Relaxed structures: R-3m KDyS2(10-14) on Pm-3m BaSnO3(110)

2 cells of KDyS2(10-14) on 3 of BaSnO3(110), with [1-210] along [001]; the film is strained by +2.6% and +1.4% in the plane and −0.5% along its normal. The learned potential PET-MAD placed the film on the substrate, for up to three pairs of terminations. DFT then relaxed up to 6 Å on each side of the interface, with the rest of the substrate held and the rest of the film rigid, and the same atoms of each slab alone.

The interface (21 Ba, 14 Dy, 14 K, 63 O, 28 S and 21 Sn atoms), relaxed in r2SCAN+rVV10:
161
Lattice="4.1233 0 0 0 17.4936 0 0 0 53.76" pbc="T T F"
O 2.063 4.47 6.943
O 2.063 10.302 6.943
O 2.063 16.133 6.943
Ba 0.001 5.684 7.951
Ba 0.001 11.515 7.951
Ba 0.001 17.346 7.951
O 0.001 2.621 8.095
O 0.001 8.452 8.095
O 0.001 14.284 8.095
Sn 2.063 2.974 8.192
Sn 2.063 8.805 8.192
Sn 2.063 14.636 8.192
O 2.062 1.304 9.39
O 2.062 7.136 9.39
O 2.062 12.967 9.39
O 2.058 4.23 9.763
O 2.058 10.061 9.763
O 2.058 15.892 9.763
O 4.123 0.017 11.022
Sn 2.061 5.826 11.026
O 4.123 5.848 11.022
Sn 2.061 11.657 11.026
O 4.123 11.679 11.022
Sn 2.061 17.488 11.026
Ba 4.121 2.889 11.072
Ba 4.121 8.72 11.072
Ba 4.121 14.551 11.072
O 2.062 1.458 12.495
O 2.062 4.373 12.495
O 2.062 7.289 12.495
O 2.062 10.205 12.495
O 2.062 13.12 12.495
O 2.062 16.036 12.495
Ba 0 0 13.953
O 0 2.916 13.953
Sn 2.062 2.916 13.953
Ba 0 5.831 13.953
O 0 8.747 13.953
Sn 2.062 8.747 13.953
Ba 0 11.662 13.953
O 0 14.578 13.953
Sn 2.062 14.578 13.953
O 2.062 1.458 15.41
O 2.062 4.373 15.41
O 2.062 7.289 15.41
O 2.062 10.205 15.41
O 2.062 13.12 15.41
O 2.062 16.036 15.41
O 0 0 16.868
Sn 2.062 0 16.868
Ba 0 2.916 16.868
O 0 5.831 16.868
Sn 2.062 5.831 16.868
Ba 0 8.747 16.868
O 0 11.662 16.868
Sn 2.062 11.662 16.868
Ba 0 14.578 16.868
O 2.062 1.458 18.326
O 2.062 4.373 18.326
O 2.062 7.289 18.326
O 2.062 10.205 18.326
O 2.062 13.12 18.326
O 2.062 16.036 18.326
Ba 0 0 19.784
O 0 2.916 19.784
Sn 2.062 2.916 19.784
Ba 0 5.831 19.784
O 0 8.747 19.784
Sn 2.062 8.747 19.784
Ba 0 11.662 19.784
O 0 14.578 19.784
Sn 2.062 14.578 19.784
O 2.062 1.458 21.242
O 2.062 4.373 21.242
O 2.062 7.289 21.242
O 2.062 10.205 21.242
O 2.062 13.12 21.242
O 2.062 16.036 21.242
O 0 5.871 22.642
Ba 0 8.724 22.615
Sn 2.062 0.002 22.702
Ba 0 2.921 22.662
Sn 2.062 5.803 22.692
O 0 11.704 22.702
Sn 2.062 11.684 22.742
Ba 0 14.56 22.7
O 0 17.486 22.696
O 2.062 4.232 23.943
O 2.062 15.921 24.027
O 2.062 10.163 24.074
O 2.062 1.311 24.318
O 2.062 7.07 24.301
O 2.062 12.983 24.439
O 0.001 2.8 25.411
O 0 8.571 25.393
Sn 2.062 8.691 25.42
Sn 2.062 2.991 25.517
Sn 2.061 14.695 25.613
Ba 0 0.007 25.677
O 0 14.362 25.705
Ba 0 5.74 25.903
Ba 0 11.407 25.934
O 2.062 4.475 26.77
O 2.061 16.234 26.883
O 2.061 9.834 26.977
S 4.12 1.423 28.516
S 4.122 7.106 29.041
Dy 2.06 17.093 28.995
Dy 2.061 9.094 29.083
S 4.122 10.905 29.127
K 2.041 4.146 29.202
K 2.06 13.141 29.332
S 4.122 15.347 29.385
S 2.061 8.736 31.845
S 2.06 17.442 31.769
K 4.121 2.397 31.937
Dy 4.122 6.903 31.94
K 4.122 11.241 32.13
Dy 4.122 15.585 32.055
S 2.061 5.008 32.154
S 2.06 13.727 32.265
S 4.122 6.866 34.761
S 4.122 15.613 34.761
K 2.06 0.609 34.936
Dy 2.06 4.983 34.936
K 2.06 9.356 34.936
Dy 2.06 13.729 34.936
S 4.121 3.098 35.114
S 4.121 11.845 35.114
S 2.061 4.968 37.68
S 2.061 13.715 37.68
Dy 4.122 3.085 37.855
K 4.121 7.459 37.855
Dy 4.122 11.832 37.855
K 4.121 16.206 37.855
S 2.059 1.2 38.033
S 2.059 9.947 38.033
S 4.122 3.071 40.599
S 4.122 11.818 40.599
Dy 2.06 1.188 40.774
K 2.06 5.561 40.775
Dy 2.06 9.935 40.774
K 2.06 14.308 40.775
S 4.121 8.05 40.952
S 4.121 16.797 40.952
S 2.06 1.165 43.543
S 2.06 9.912 43.543
K 4.122 3.624 43.71
Dy 4.121 8.065 43.715
K 4.122 12.371 43.71
Dy 4.121 16.812 43.715
S 2.058 6.152 43.783
S 2.058 14.899 43.783
Dy 2.059 6.007 46.413
S 4.123 7.924 46.447
Dy 2.059 14.754 46.413
S 4.123 16.671 46.447
K 2.064 1.73 46.764
S 4.122 4.283 46.772
K 2.064 10.476 46.764
S 4.122 13.03 46.772

The strained slab of R-3m KDyS2(10-14) alone (14 Dy, 14 K and 28 S atoms), relaxed in r2SCAN+rVV10:
56
Lattice="4.1233 0 0 0 17.4936 0 0 0 32" pbc="T T F"
S 0.003 1.857 7.099
K 2.067 4.425 7.086
S 0.001 10.604 7.098
K 2.065 13.172 7.085
S 0.002 6.976 7.417
S 0.003 15.723 7.417
Dy 2.063 0.132 7.47
Dy 2.062 8.879 7.469
S 2.063 8.737 10.08
S 2.063 17.483 10.08
K 0.001 2.527 10.162
Dy 0.001 6.83 10.152
K 0.002 11.274 10.161
Dy 0.002 15.577 10.152
S 2.063 4.993 10.318
S 2.064 13.74 10.318
S 0.002 6.852 12.909
S 0.002 15.598 12.909
K 2.062 0.595 13.085
Dy 2.063 4.968 13.085
K 2.062 9.342 13.085
Dy 2.063 13.715 13.085
S 0 3.084 13.262
S 0 11.831 13.262
S 2.064 4.954 15.829
S 2.064 13.701 15.829
Dy 0.001 3.071 16.004
K 0.001 7.445 16.004
Dy 0.001 11.818 16.004
K 0.001 16.191 16.004
S 2.062 1.186 16.182
S 2.062 9.933 16.182
S 0.002 3.057 18.748
S 0.002 11.804 18.748
Dy 2.063 1.174 18.923
K 2.062 5.547 18.923
Dy 2.063 9.921 18.923
K 2.062 14.294 18.923
S 0 8.036 19.101
S 0 16.783 19.101
S 2.062 1.151 21.691
S 2.062 9.898 21.691
K 0.001 3.61 21.859
S 2.061 6.138 21.932
Dy 0.001 8.051 21.864
K 0.001 12.357 21.859
S 2.061 14.885 21.932
Dy 0.001 16.797 21.864
Dy 2.062 5.993 24.561
S 0.002 7.91 24.596
Dy 2.062 14.739 24.561
S 0.002 16.657 24.596
K 2.067 1.716 24.913
S 0.002 4.269 24.921
K 2.067 10.462 24.913
S 0.002 13.016 24.921
